Relaxed structures from a DFT study of the gas-phase protolysis Rh(C2H4)2(acac) + HCl → Rh(C2H4)2Cl + Hacac; Hacac: acetylacetone (enol), acac: acetylacetonate

They can include metastable forms and fragments. Learned potentials proposed many of the starting structures.

The products' complex (9 C, 1 Cl, 16 H, 2 O and 1 Rh atoms, singlet), relaxed in ωB97X-D3(BJ):
29
pbc="F F F"
Rh 0 -1.706 -0.144
C -2.095 -1.628 -0.29
H -2.43 -0.784 0.324
H -2.583 -2.58 -0.06
C -1.535 -1.401 -1.555
H -1.439 -0.378 -1.936
H -1.579 -2.173 -2.329
C -0.127 -3.777 0.195
H -1.162 -4.122 0.281
H 0.515 -3.983 1.056
C 0.44 -3.545 -1.061
H 1.527 -3.571 -1.183
H -0.143 -3.707 -1.972
C 0.05 4.255 2.102
H 0.398 4.143 3.141
H 0.712 4.946 1.567
H -0.969 4.671 2.139
C 0.013 2.911 1.45
O -0.789 2.05 2.051
C 0.746 2.587 0.33
H 1.397 3.338 -0.114
C 0.704 1.273 -0.238
C 1.587 0.914 -1.393
H 1.025 0.301 -2.113
H 2.393 0.277 -0.994
H 2.011 1.8 -1.883
O -0.068 0.4 0.25
Cl 2.12 -1.702 0.83
H -0.719 1.193 1.55
